Relaxed point defects in AlSi2RuRe (I4mm)

Each is one defect in a periodic cell, named by the atoms that it adds and removes. Nearby atoms may have rearranged, and its site needn't be the most stable one. Unless it was free, the lattice is the bulk crystal's, which may come from another functional.

One interstitial H atom (Al9HRe9Ru9Si18, net moment 1 μB), relaxed in r2SCAN with the lattice free:
46
Lattice="-9.3197 0 0 0 -9.3202 0.0066 4.6598 4.6553 6.8571" pbc="T T T"
Re -7.77 -4.674 1.546
Re -1.572 -4.674 1.546
Re -4.671 -1.571 1.546
Re -7.781 -7.785 1.557
Re -4.671 -7.771 1.554
Re -1.561 -7.785 1.557
Re -4.671 -4.677 1.583
Re -7.779 -1.565 1.551
Re -1.563 -1.565 1.551
Si -6.232 -6.232 2.669
Si -3.11 -6.232 2.669
Si -0.011 -6.224 2.661
Si -6.228 -3.115 2.665
Si -3.114 -3.115 2.665
Si -0.011 -3.121 2.659
Si -6.223 -0.013 2.658
Si -3.119 -0.013 2.658
Si -0.011 -0.015 2.651
Si -4.671 -4.678 4.084
Si -1.561 -4.673 4.069
Si 1.539 -4.673 4.069
Si -4.671 -1.564 4.067
Si -1.574 -1.574 4.063
Si 1.552 -1.574 4.063
Si -4.671 1.538 4.067
Si -1.571 1.55 4.06
Si 1.548 1.55 4.06
Ru -0.011 0 5.142
Ru -3.123 -3.126 5.21
Ru -0.011 -3.116 5.206
Ru 3.101 -3.126 5.21
Ru -3.115 -0.013 5.207
Ru 3.093 -0.013 5.207
Ru -3.121 3.096 5.206
Ru -0.011 3.096 5.205
Ru 3.098 3.096 5.206
Al -4.671 -4.681 6.838
Al -1.558 -4.678 6.835
Al 1.536 -4.678 6.835
Al -4.671 -1.566 6.832
Al -1.651 -1.641 6.835
Al 1.629 -1.641 6.835
H -0.011 -0.503 6.772
Al -4.671 1.533 6.83
Al -1.605 1.582 6.83
Al 1.583 1.582 6.83
